Relaxed structures: Ru(0001) on MoC(10−10) (tungsten carbide structure)

The metal film is strained to fit the substrate, and the learned potential PET-MAD placed it. DFT then relaxed the substrate's upper half and the film's two nearest planes, with the rest of the film rigid.

The substrate's slab alone (44 C and 44 Mo atoms), relaxed in r2SCAN+rVV10:
88
Lattice="-8.7179 2.8149 0 -5.8119 -8.4446 0 0 0 27.507" pbc="T T F"
C -14.525 -5.629 5.5
C -11.619 -5.629 5.5
C -8.713 -5.629 5.5
C -5.808 -5.629 5.5
C -11.619 -2.814 5.5
C -8.713 -2.814 5.5
C -5.808 -2.814 5.5
C -2.902 -2.814 5.5
C -8.713 0.001 5.5
C -5.808 0.001 5.5
C -2.902 0.001 5.5
Mo -10.166 -7.036 5.885
Mo -7.26 -7.036 5.885
Mo -13.072 -4.221 5.885
Mo -10.166 -4.221 5.885
Mo -7.26 -4.221 5.885
Mo -4.354 -4.221 5.885
Mo -10.166 -1.406 5.885
Mo -7.26 -1.406 5.885
Mo -4.354 -1.406 5.885
Mo -1.448 -1.406 5.885
Mo -7.26 1.409 5.885
Mo -11.624 -5.63 8.004
Mo -8.718 -5.63 8.004
Mo -5.812 -5.63 8.004
Mo -11.624 -2.815 8.004
Mo -8.718 -2.815 8.004
Mo -5.812 -2.815 8.004
Mo -2.906 -2.815 8.004
Mo -8.718 0 8.004
Mo -5.812 0 8.004
Mo -2.906 0 8.004
Mo 0 0 8.004
C -7.265 -7.037 8.832
C -13.077 -4.222 8.832
C -10.171 -4.222 8.832
C -7.265 -4.222 8.832
C -4.359 -4.222 8.832
C -10.171 -1.408 8.832
C -7.265 -1.408 8.832
C -4.359 -1.408 8.832
C -1.453 -1.408 8.832
C -7.265 1.407 8.832
C -4.359 1.407 8.832
Mo -13.077 -5.63 10.523
Mo -10.171 -5.63 10.523
Mo -7.265 -5.63 10.523
Mo -4.359 -5.63 10.523
Mo -10.171 -2.816 10.523
Mo -7.265 -2.816 10.523
Mo -4.359 -2.816 10.523
Mo -10.171 -0.001 10.523
Mo -7.265 -0.001 10.523
Mo -4.359 -0.001 10.523
Mo -1.453 -0.001 10.523
C -8.718 -7.038 11.348
C -5.812 -7.038 11.348
C -11.624 -4.223 11.348
C -8.718 -4.223 11.348
C -5.812 -4.223 11.348
C -2.906 -4.223 11.348
C -8.718 -1.408 11.348
C -5.812 -1.408 11.348
C -2.906 -1.408 11.348
C -8.718 1.407 11.348
C -5.812 1.407 11.348
Mo -11.624 -5.631 13.061
Mo -8.718 -5.631 13.061
Mo -5.812 -5.631 13.061
Mo -11.624 -2.816 13.061
Mo -8.718 -2.816 13.061
Mo -5.812 -2.816 13.061
Mo -2.906 -2.816 13.061
Mo -8.718 -0.001 13.061
Mo -5.812 -0.001 13.061
Mo -2.906 -0.001 13.061
Mo 0 -0.001 13.061
C -7.265 -7.038 13.656
C -13.077 -4.224 13.656
C -10.171 -4.224 13.656
C -7.265 -4.224 13.656
C -4.359 -4.224 13.656
C -10.171 -1.409 13.656
C -7.265 -1.409 13.656
C -4.359 -1.409 13.656
C -1.453 -1.409 13.656
C -7.265 1.406 13.656
C -4.359 1.406 13.656

The strained film alone (56 Ru atoms), relaxed in r2SCAN+rVV10:
56
Lattice="-8.7179 2.8149 0 -5.8119 -8.4446 0 0 0 27.507" pbc="T T F"
Ru -6.992 -7.879 16.04
Ru -11.351 -6.471 16.04
Ru -8.652 -5.868 16.04
Ru -5.954 -5.265 16.04
Ru -3.255 -4.662 16.04
Ru -13.011 -4.461 16.04
Ru -10.313 -3.858 16.04
Ru -7.614 -3.254 16.04
Ru -4.916 -2.651 16.04
Ru -2.218 -2.048 16.04
Ru -9.275 -1.244 16.04
Ru -6.576 -0.64 16.04
Ru -3.878 -0.037 16.04
Ru -8.237 1.37 16.04
Ru -9.854 -6.916 18.077
Ru -7.156 -6.313 18.077
Ru -4.457 -5.71 18.077
Ru -14.213 -5.509 18.077
Ru -11.515 -4.905 18.077
Ru -8.816 -4.302 18.077
Ru -6.118 -3.699 18.077
Ru -3.42 -3.096 18.077
Ru -10.477 -2.292 18.077
Ru -7.779 -1.688 18.077
Ru -5.08 -1.085 18.077
Ru -2.382 -0.482 18.077
Ru -9.439 0.322 18.077
Ru -6.741 0.925 18.077
Ru -6.989 -7.873 20.19
Ru -11.348 -6.465 20.19
Ru -8.649 -5.862 20.19
Ru -5.951 -5.259 20.19
Ru -3.252 -4.656 20.19
Ru -13.008 -4.455 20.19
Ru -10.31 -3.852 20.19
Ru -7.611 -3.249 20.19
Ru -4.913 -2.645 20.19
Ru -2.215 -2.042 20.19
Ru -9.272 -1.238 20.19
Ru -6.574 -0.635 20.19
Ru -3.875 -0.032 20.19
Ru -8.234 1.376 20.19
Ru -9.895 -6.935 22.318
Ru -7.196 -6.332 22.318
Ru -4.498 -5.728 22.318
Ru -14.254 -5.527 22.318
Ru -11.555 -4.924 22.318
Ru -8.857 -4.321 22.318
Ru -6.159 -3.718 22.318
Ru -3.46 -3.115 22.318
Ru -10.517 -2.31 22.318
Ru -7.819 -1.707 22.318
Ru -5.121 -1.104 22.318
Ru -2.422 -0.501 22.318
Ru -9.48 0.304 22.318
Ru -6.781 0.907 22.318
